Relaxed surfaces of TeSe (P3121)

Miller indices refer to the conventional cell with roughly a = 4.4 Å, c = 11.0 Å. A slab's termination, or an adsorbate's site, needn't be the most stable one. Unless it was free, the lattice is the bulk crystal's, which may come from another functional.

A (10-10) slab (12 Se and 12 Te atoms), relaxed in r2SCAN+rVV10:
24
Lattice="4.3724 0 0 0 10.9767 0 0 0 27.6841" pbc="T T F"
Te 1.652 10.932 7.17
Se 1.746 5.428 7.303
Se 3.149 1.82 8.129
Te 3.354 7.273 8.111
Se 1.694 9.112 9.001
Te 1.588 3.643 9.163
Te 3.769 10.974 10.915
Se 3.875 5.486 11.107
Se 0.952 1.828 11.94
Te 1.18 7.315 11.935
Se 3.882 9.149 12.775
Te 3.766 3.662 12.97
Te 1.58 10.973 14.714
Se 1.696 5.487 14.909
Se 3.138 1.831 15.744
Te 3.366 7.32 15.75
Se 1.689 9.149 16.577
Te 1.582 3.662 16.769
Te 3.774 0.015 18.521
Se 3.88 5.524 18.683
Se 0.963 1.839 19.555
Te 1.168 7.362 19.573
Se 3.932 9.207 20.381
Te 3.838 3.704 20.514

A (11-20) slab (15 Se and 15 Te atoms), relaxed in r2SCAN+rVV10 with the first 12 atoms held:
30
Lattice="7.5732 0 0 0 10.9767 0 0 0 24.7925" pbc="T T F"
Se 3.787 9.147 10.874
Te 3.787 3.659 11.104
Te 6.541 0 11.502
Te 1.032 7.318 11.502
Se 0.833 1.829 11.618
Se 6.74 5.488 11.618
Se 0 9.147 13.06
Te 0 3.659 13.29
Te 2.754 0 13.689
Te 4.819 7.318 13.689
Se 4.619 1.829 13.804
Se 2.954 5.488 13.804
Te 6.637 0.003 7.216
Te 0.937 7.314 7.216
Se 0.798 1.858 7.3
Se 6.775 5.46 7.3
Se 0 9.147 8.812
Te 0 3.659 9.002
Te 2.808 0.002 9.296
Te 4.765 7.316 9.296
Se 4.615 1.866 9.414
Se 2.958 5.452 9.414
Se 3.787 9.147 15.213
Te 3.787 3.659 15.428
Te 1.007 7.328 15.901
Te 6.567 10.966 15.901
Se 0.865 1.813 15.958
Se 6.708 5.505 15.958
Se 0 9.147 17.392
Te 0 3.659 17.528

A (10-11) slab (24 Se and 24 Te atoms), relaxed in r2SCAN+rVV10 with the first 18 atoms held:
48
Lattice="8.7448 0 0 2.1862 11.6114 0 0 0 28.5784" pbc="T T F"
Te 1.59 1.887 12.282
Te 5.963 1.887 12.282
Te 3.378 5.683 12.499
Te 7.75 5.683 12.499
Te 5.963 9.478 12.717
Te 10.335 9.478 12.717
Se 1.705 7.141 13.883
Se 6.078 7.141 13.883
Se 3.148 10.871 14.289
Se 7.52 10.871 14.289
Se 3.892 2.99 14.695
Se 8.264 2.99 14.695
Te 3.776 0.653 15.862
Te 8.149 0.653 15.862
Te 1.192 4.448 16.079
Te 5.564 4.448 16.079
Te 3.776 8.243 16.296
Te 8.149 8.243 16.296
Se 1.891 2.381 7.401
Se 4.17 5.456 7.386
Se 8.352 5.503 7.544
Te 4.012 3.139 8.569
Te 8.53 3.198 8.619
Te 5.568 6.949 8.9
Te 10.001 6.975 8.869
Te 3.899 10.742 9.109
Te 8.233 10.692 9.174
Se 3.881 8.427 10.283
Se 8.334 8.376 10.313
Se 3.194 0.516 10.714
Se 7.55 0.501 10.716
Se 6.063 4.204 11.114
Se 1.659 4.234 11.166
Se 8.218 5.897 17.413
Se 3.878 5.927 17.462
Se 5.355 9.634 17.87
Se 9.76 9.61 17.86
Se 1.702 1.746 18.275
Se 6.141 1.715 18.285
Te 3.854 11.044 19.424
Te 8.277 11.008 19.45
Te 7.803 3.141 19.711
Te 3.395 3.198 19.68
Te 6.346 6.926 19.956
Te 1.832 7.003 20.011
Se 6.167 4.623 21.04
Se 1.993 4.686 21.193
Se 8.45 7.754 21.171
